Relaxed structures: Pnma YCrO3(110) on R-3 MgPdF6(01-12)

1 cell of YCrO3(110) on 2 of MgPdF6(01-12), with [001] along [01-1-1]; the film is strained by +4.1% and +1.6% in the plane and −1.7% along its normal. The learned potential PET-MAD placed the film on the substrate, for up to three pairs of terminations. DFT then relaxed up to 6 Å on each side of the interface, with the rest of the substrate held and the rest of the film rigid, and the same atoms of each slab alone.

The strained slab of Pnma YCrO3(110) alone (18 Cr, 54 O and 18 Y atoms), relaxed in r2SCAN+rVV10:
90
Lattice="0 5.3086 0 -9.718 0 0 0 0 33.6" pbc="T T F"
Y -2.281 0.739 7.021
O -4.301 1.633 7.14
O -2.477 3.952 7.149
O -0.201 5.299 7.516
Cr -5.602 0.908 8.232
Cr -0.83 3.651 8.209
O -1.87 1.894 8.791
Y -3.791 3.25 8.855
O -8.907 2.972 8.987
O -5.936 2.43 9.225
O -7.017 5.249 9.22
O -4.243 0.15 9.301
Y -9.12 0.807 9.41
O -1.644 4.46 9.694
Cr -7.395 3.524 10.144
Cr -2.534 0.792 10.328
O -3.578 2.352 10.907
Y -5.66 0.883 11.106
O -0.829 1.342 11.194
O -8.746 4.507 11.296
O -7.736 1.883 11.357
O -5.938 4.012 11.503
Y -1.106 3.531 11.661
O -3.202 5.043 11.824
Cr -9.08 0.803 12.422
Cr -4.226 3.456 12.429
O -5.235 1.869 13.07
Y -7.3 3.365 13.23
O -2.502 2.897 13.358
O -9.405 2.426 13.54
O -0.749 5.073 13.495
O -7.62 0.251 13.681
Y -2.861 0.721 13.811
O -4.874 4.522 13.982
Cr -5.922 0.813 14.617
Cr -1.064 3.47 14.619
O -6.97 2.416 15.254
Y -8.98 0.91 15.426
O -4.223 1.375 15.556
O -1.375 1.865 15.74
O -2.438 4.513 15.696
O -9.341 4.041 15.878
Y -4.544 3.571 16.007
O -6.605 5.07 16.166
Cr -2.765 0.814 16.808
Cr -7.624 3.471 16.809
O -8.641 1.869 17.451
Y -0.988 3.365 17.61
O -5.908 2.897 17.739
O -3.093 2.426 17.92
O -4.155 5.073 17.875
O -1.308 0.251 18.061
Y -6.267 0.721 18.191
O -8.281 4.522 18.363
Cr -9.328 0.813 18.997
Cr -4.47 3.47 18.999
O -0.658 2.416 19.634
Y -2.668 0.91 19.806
O -7.629 1.375 19.936
O -4.78 1.865 20.12
O -5.844 4.513 20.076
O -3.03 4.041 20.259
Y -7.95 3.571 20.387
O -0.293 5.07 20.547
Cr -6.171 0.814 21.189
Cr -1.312 3.471 21.189
O -2.325 1.895 21.765
Y -4.439 3.392 21.962
O -9.286 2.895 22.13
O -7.506 5.023 22.296
O -4.7 0.265 22.411
O -6.497 2.388 22.36
Y -9.584 0.716 22.513
O -1.9 4.603 22.707
Cr -2.973 0.867 23.258
Cr -7.861 3.415 23.561
O -3.893 2.482 23.899
Y -6.034 0.804 24.238
O -1.268 1.554 24.3
O -9.28 4.49 24.397
O -8.178 1.694 24.541
O -6.269 3.977 24.709
Y -1.705 3.713 24.76
O -3.539 5.146 24.808
Cr -9.567 0.778 25.387
Cr -4.728 3.216 25.457
O -5.269 1.545 26.164
O -3.121 3.155 26.5
O -1.047 0.17 26.597
Y -3.139 0.941 26.591

The interface (18 Cr, 72 F, 12 Mg, 54 O, 12 Pd and 18 Y atoms), relaxed in r2SCAN+rVV10:
186
Lattice="0 5.3086 0 -9.718 0 0 0 0 56" pbc="T T F"
F -5.546 2.333 7.265
F -0.687 2.333 7.265
F -8.84 0.51 8.447
F -3.981 0.51 8.447
F -8.166 3.158 8.45
F -3.307 3.158 8.45
Pd -9.71 2.142 8.981
Pd -4.851 2.142 8.981
Mg -7.368 4.762 9.199
Mg -2.509 4.762 9.199
F -6.395 1.123 9.489
F -1.536 1.123 9.489
F -5.694 3.791 9.498
F -0.835 3.791 9.498
F -8.997 1.931 10.8
F -4.138 1.931 10.8
F -8.088 4.591 10.968
F -3.229 4.591 10.968
F -5.759 0.047 12.103
F -0.9 0.047 12.103
F -6.477 2.742 12.127
F -1.618 2.742 12.127
Mg -9.714 1.725 12.645
Mg -4.855 1.725 12.645
Pd -7.297 4.377 12.698
Pd -2.438 4.377 12.698
F -8.109 0.714 13.223
F -3.25 0.714 13.223
F -8.845 3.404 13.237
F -3.986 3.404 13.237
F -6.553 4.155 14.444
F -1.694 4.155 14.444
F -5.595 1.514 14.508
F -0.736 1.514 14.508
F -8.162 2.265 15.714
F -3.303 2.265 15.714
F -8.898 4.954 15.728
F -4.039 4.954 15.728
Pd -4.859 1.292 16.262
Pd 0 1.292 16.262
Mg -7.288 3.946 16.262
Mg -2.429 3.946 16.262
F -6.415 0.319 16.81
F -1.556 0.319 16.81
F -5.679 2.938 16.796
F -0.82 2.938 16.796
F -8.982 1.07 18.016
F -4.123 1.07 18.016
F -8.024 3.737 18.08
F -3.165 3.737 18.08
F -6.468 1.869 19.301
F -1.609 1.869 19.301
F -5.732 4.488 19.286
F -0.874 4.488 19.286
Mg -4.859 0.861 19.834
Mg 0 0.861 19.834
Pd -7.288 3.515 19.834
Pd -2.429 3.515 19.834
F -8.845 2.543 20.382
F -3.986 2.543 20.382
F -8.109 5.162 20.368
F -3.25 5.162 20.368
F -6.553 3.293 21.589
F -1.694 3.293 21.589
F -5.595 0.653 21.653
F -0.736 0.653 21.653
F -8.162 1.403 22.859
F -3.303 1.403 22.859
F -8.898 4.093 22.873
F -4.039 4.093 22.873
Pd -9.711 0.43 23.426
Pd -4.85 0.431 23.389
Mg -2.421 3.091 23.388
Mg -7.295 3.078 23.455
F -5.685 2.057 23.947
F -0.81 2.067 23.974
F -6.399 4.764 23.97
F -1.535 4.769 23.987
F -4.071 0.238 25.105
F -3.192 2.919 25.106
F -8.986 0.212 25.216
F -8.027 2.794 25.344
F -5.567 3.501 26.378
F -6.573 0.82 26.5
F -0.649 3.599 26.487
F -1.378 1.012 26.738
Mg -4.936 5.211 26.791
Pd -2.316 2.744 26.927
Pd -7.212 2.531 27.084
Mg -9.572 5.19 27.144
F -3.985 1.614 27.343
F -3.154 4.547 27.345
F -8.024 4.13 27.729
F -8.437 0.892 28.725
F -0.965 2.314 28.934
F -6.202 2.447 28.919
O -5.189 5.112 29.019
Y -3.091 0.738 29.178
O -1.051 5.031 29.2
O -3.329 2.989 29.392
Cr -4.832 3.627 29.969
Cr -0.133 1 30.1
Y -6.766 0.942 30.578
O -8.844 2.398 30.694
Y -1.501 3.587 30.989
O -1.768 1.365 31.077
O -3.616 4.625 31.11
O -4.791 1.94 31.166
O -6.434 4.103 31.166
O -9.135 5.151 31.364
Cr -8.168 3.529 32.092
Cr -3.358 0.914 32.188
O -7.207 1.908 32.699
Y -5.147 3.458 32.944
O -0.234 3.061 32.976
O -3.059 2.527 33.272
O -2.013 5.227 33.266
O -4.831 0.338 33.384
Y -9.627 0.846 33.442
O -7.545 4.597 33.648
Cr -6.546 0.89 34.265
Cr -1.677 3.575 34.251
O -5.526 2.491 34.92
Y -3.462 0.995 35.08
O -8.259 1.464 35.208
O -0.294 4.596 35.345
O -1.356 1.934 35.39
O -3.141 4.109 35.531
Y -7.9 3.639 35.66
O -5.886 5.147 35.832
Cr -9.697 0.89 36.468
Cr -4.839 3.547 36.467
O -3.791 1.944 37.104
Y -1.781 3.45 37.275
O -6.538 2.985 37.406
O -8.323 5.156 37.546
O -9.386 2.495 37.589
O -1.419 0.319 37.728
Y -6.217 0.789 37.856
O -4.156 4.598 38.016
Cr -3.137 0.889 38.658
Cr -7.996 3.546 38.658
O -2.12 2.491 39.3
Y -0.055 0.995 39.46
O -4.853 1.464 39.588
O -6.606 4.596 39.725
O -7.668 1.934 39.77
O -9.453 4.109 39.911
Y -4.494 3.639 40.041
O -2.48 5.147 40.212
Cr -6.291 0.89 40.849
Cr -1.433 3.547 40.847
O -0.385 1.944 41.484
Y -8.093 3.45 41.656
O -3.132 2.985 41.786
O -4.917 5.156 41.926
O -5.98 2.495 41.97
O -7.731 0.319 42.108
Y -2.811 0.789 42.237
O -0.75 4.598 42.397
Cr -9.448 0.889 43.039
Cr -4.59 3.546 43.038
O -8.438 2.518 43.691
Y -6.432 1.012 43.837
O -1.43 1.448 43.957
O -3.169 4.566 44.021
O -4.314 1.897 44.169
Y -1.067 3.626 44.414
O -6.042 4.144 44.387
O -8.778 5.18 44.594
Cr -2.877 0.778 45.181
Cr -7.748 3.64 45.314
O -6.758 2.009 45.893
O -9.434 3.061 46.235
Y -4.669 3.225 46.155
O -1.503 5.077 46.23
O -2.608 2.383 46.257
O -4.292 0.05 46.444
Y -9.223 0.843 46.623
O -7.283 4.837 46.963
Cr -5.956 0.767 47.142
Cr -1.319 3.276 47.454
O -4.932 1.939 48.069
Y -2.824 0.769 48.159
O -0.81 1.627 48.224
O -2.409 4.08 48.645

The strained slab of Pnma YCrO3(110) alone (18 Cr, 54 O and 18 Y atoms), relaxed in r2SCAN+rVV10:
90
Lattice="0 5.3086 0 -9.718 0 0 0 0 33.6" pbc="T T F"
O -3.711 2.82 6.861
Y -3.373 0.765 7.296
O -5.362 5.223 7.258
O -1.348 4.922 7.463
Cr -4.855 3.565 8.061
Cr -0.257 0.829 8.346
O -8.563 2.095 8.63
Y -6.662 0.763 8.89
O -1.882 1.51 9.009
O -4.658 1.831 9.228
O -3.641 4.479 9.239
Y -1.54 3.671 9.342
O -6.467 3.922 9.327
O -9.192 4.938 9.551
Cr -8.129 3.302 10.179
Cr -3.309 0.819 10.283
O -7.099 1.775 10.896
O -0.166 2.8 11.092
Y -5.109 3.313 11.065
O -1.897 5.053 11.284
O -2.996 2.384 11.415
O -4.753 0.196 11.5
Y -9.483 0.633 11.632
O -7.499 4.436 11.779
Cr -6.453 0.734 12.437
Cr -1.585 3.389 12.399
O -5.435 2.33 13.065
Y -3.371 0.834 13.225
O -8.169 1.302 13.353
O -1.266 1.773 13.535
O -0.204 4.434 13.49
O -3.051 3.948 13.676
Y -7.81 3.477 13.805
O -5.796 4.985 13.977
Cr -9.607 0.729 14.613
Cr -4.749 3.386 14.612
O -3.701 1.783 15.249
Y -1.691 3.289 15.42
O -6.448 2.824 15.551
O -9.296 2.334 15.734
O -8.232 4.995 15.691
O -1.329 0.158 15.873
Y -6.126 0.628 16.002
O -4.066 4.437 16.161
Cr -3.046 0.728 16.804
Cr -7.906 3.385 16.803
O -2.029 2.33 17.445
Y -9.683 0.834 17.605
O -4.763 1.302 17.734
O -7.577 1.773 17.915
O -6.516 4.434 17.87
O -9.363 3.948 18.056
Y -4.404 3.477 18.186
O -2.39 4.985 18.357
Cr -6.201 0.729 18.994
Cr -1.343 3.386 18.992
O -0.295 1.783 19.629
Y -8.003 3.289 19.801
O -3.042 2.824 19.931
O -5.89 2.334 20.115
O -4.827 4.995 20.071
O -7.641 0.158 20.253
Y -2.72 0.628 20.382
O -0.66 4.437 20.542
Cr -9.358 0.728 21.184
Cr -4.5 3.385 21.183
O -8.348 2.357 21.837
Y -6.342 0.851 21.983
O -1.34 1.287 22.102
O -3.079 4.405 22.166
O -4.223 1.736 22.314
O -5.952 3.983 22.532
Y -0.977 3.465 22.559
O -8.687 5.019 22.739
Cr -2.787 0.617 23.326
Cr -7.657 3.479 23.459
O -6.668 1.848 24.038
Y -4.579 3.063 24.3
O -2.518 2.222 24.402
O -9.344 2.9 24.38
O -1.413 4.915 24.376
O -4.202 5.197 24.589
Y -9.133 0.682 24.768
O -7.193 4.676 25.108
Cr -5.866 0.606 25.287
Cr -1.229 3.114 25.599
O -4.842 1.778 26.215
Y -2.734 0.608 26.304
O -0.72 1.466 26.369
O -2.318 3.919 26.79
